Relaxed structures: Hg0.375Zn0.0625Cd0.5625Te/MgTe on CdTe(001)

Each layer is strained to the substrate's lattice, and an alloy is one quasirandom cell.

A superlattice of the two layers (Cd12Hg11Mg24Te48Zn), relaxed in r2SCAN:
96
Lattice="9.232 0 0 0 9.232 0 0 0 38.4765" pbc="T T T"
Hg 0.001 0.005 0.763
Hg 4.615 0.004 0.761
Hg 4.614 4.612 0.757
Cd 9.226 4.618 0.767
Te 2.306 4.623 2.395
Te 6.924 4.629 2.415
Te 2.309 9.225 2.401
Te 6.923 9.219 2.416
Hg 2.308 2.31 4.024
Cd 6.923 2.308 4.023
Hg 2.309 6.923 4.05
Cd 6.923 6.924 4.07
Te 4.617 2.313 5.659
Te 9.228 2.308 5.661
Te 0.011 6.924 5.71
Te 4.604 6.921 5.709
Cd 0.036 0.021 7.315
Hg 4.583 0.022 7.323
Cd 0.032 4.595 7.319
Cd 4.582 4.596 7.323
Te 6.934 0.001 8.913
Te 6.924 4.614 8.907
Te 2.303 0.107 9.012
Te 2.306 4.507 9.007
Zn 2.307 2.307 10.524
Cd 6.927 2.308 10.537
Cd 2.308 6.923 10.517
Cd 6.927 6.923 10.53
Te 0.111 2.313 12.045
Te 4.508 2.307 12.038
Te 0.005 6.918 12.148
Te 4.614 6.924 12.141
Hg 0.019 0.035 13.74
Hg 4.596 0.035 13.736
Cd 0.016 4.584 13.741
Hg 4.595 4.581 13.734
Te 2.309 0.006 15.405
Te 6.922 0.018 15.36
Te 2.304 4.61 15.401
Te 6.927 4.596 15.356
Hg 2.307 2.309 17.047
Cd 6.921 2.309 17.016
Hg 2.308 6.923 17.032
Cd 6.922 6.922 16.981
Te 4.632 2.308 18.684
Te 9.213 2.308 18.684
Te 4.638 6.924 18.664
Te 9.207 6.923 18.664
Mg 4.618 4.62 20.237
Mg 9.229 4.619 20.237
Mg 4.618 9.228 20.237
Mg 9.229 9.228 20.236
Te 2.307 4.618 21.811
Te 6.923 4.617 21.82
Te 2.307 9.23 21.811
Te 6.923 9.231 21.819
Mg 2.308 2.308 23.389
Mg 6.924 2.308 23.396
Mg 2.308 6.924 23.393
Mg 6.924 6.924 23.398
Te 0.002 2.308 24.974
Te 4.614 2.308 24.974
Te 0.001 6.924 24.976
Te 4.614 6.924 24.976
Mg 0.001 0 26.554
Mg 4.615 0 26.554
Mg 0.001 4.616 26.554
Mg 4.615 4.616 26.554
Te 2.308 0 28.136
Te 6.924 0 28.135
Te 2.308 4.616 28.136
Te 6.924 4.616 28.135
Mg 2.308 2.308 29.715
Mg 6.924 2.308 29.714
Mg 2.308 6.924 29.714
Mg 6.924 6.924 29.714
Te 0 2.308 31.294
Te 4.616 2.308 31.295
Te 0 6.924 31.294
Te 4.616 6.924 31.294
Mg 0.001 0 32.871
Mg 4.616 0 32.872
Mg 0.001 4.616 32.872
Mg 4.616 4.616 32.872
Te 6.925 9.231 34.449
Te 2.308 -0.001 34.451
Te 2.308 4.617 34.452
Te 6.925 4.617 34.45
Mg 2.304 2.307 36.023
Mg 6.93 2.307 36.018
Mg 2.305 6.925 36.03
Mg 6.928 6.926 36.027
Te 4.619 2.307 37.578
Te 9.23 2.32 37.589
Te 4.618 6.925 37.58
Te 9.231 6.917 37.589
